Relaxed crystal structures

Li2Mg3Si2 (R3m), relaxed in LAK:
{"group": "R3m", "cell": {"a": 4.461, "c": 21.967}, "sites": [["Li", "3a", 0, 0, 0], ["Li", "3a", 0, 0, 0.3751], ["Mg", "3a", 0, 0, 0.1191], ["Mg", "3a", 0, 0, 0.6167], ["Mg", "3a", 0, 0, 0.8627], ["Si", "3a", 0, 0, 0.2445], ["Si", "3a", 0, 0, 0.7396]]}

SrCaSi (Pnma), relaxed in LAK:
{"group": "Pnma", "cell": {"a": 8.104, "b": 4.935, "c": 9.082}, "sites": [["Sr", "4c", 0.0215, 0.25, 0.1807], ["Ca", "4c", 0.1473, 0.25, 0.574], ["Si", "4c", 0.2685, 0.25, 0.8946]]}

Sr5Ca3Si4 (Pm), relaxed in LAK:
{"group": "Pm", "cell": {"a": 8.121, "b": 4.985, "c": 9.217, "beta": 90.72}, "sites": [["Sr", "1a", 0, 0, 0], ["Sr", "1a", 0.1281, 0, 0.3984], ["Sr", "1a", 0.4948, 0, 0.1336], ["Sr", "1b", 0.4603, 0.5, 0.4989], ["Sr", "1b", 0.9502, 0.5, 0.647], ["Ca", "1a", 0.6206, 0, 0.7475], ["Ca", "1b", 0.33, 0.5, 0.8926], ["Ca", "1b", 0.8255, 0.5, 0.2438], ["Si", "1a", 0.2444, 0, 0.7252], ["Si", "1a", 0.733, 0, 0.4259], ["Si", "1b", 0.2086, 0.5, 0.2049], ["Si", "1b", 0.7082, 0.5, 0.9243]]}

Mg2Si (Fm-3m), relaxed in LAK:
{"group": "Fm-3m", "cell": {"a": 6.314}, "sites": [["Mg", "8c", 0.25, 0.25, 0.25], ["Si", "4a", 0, 0, 0]]}
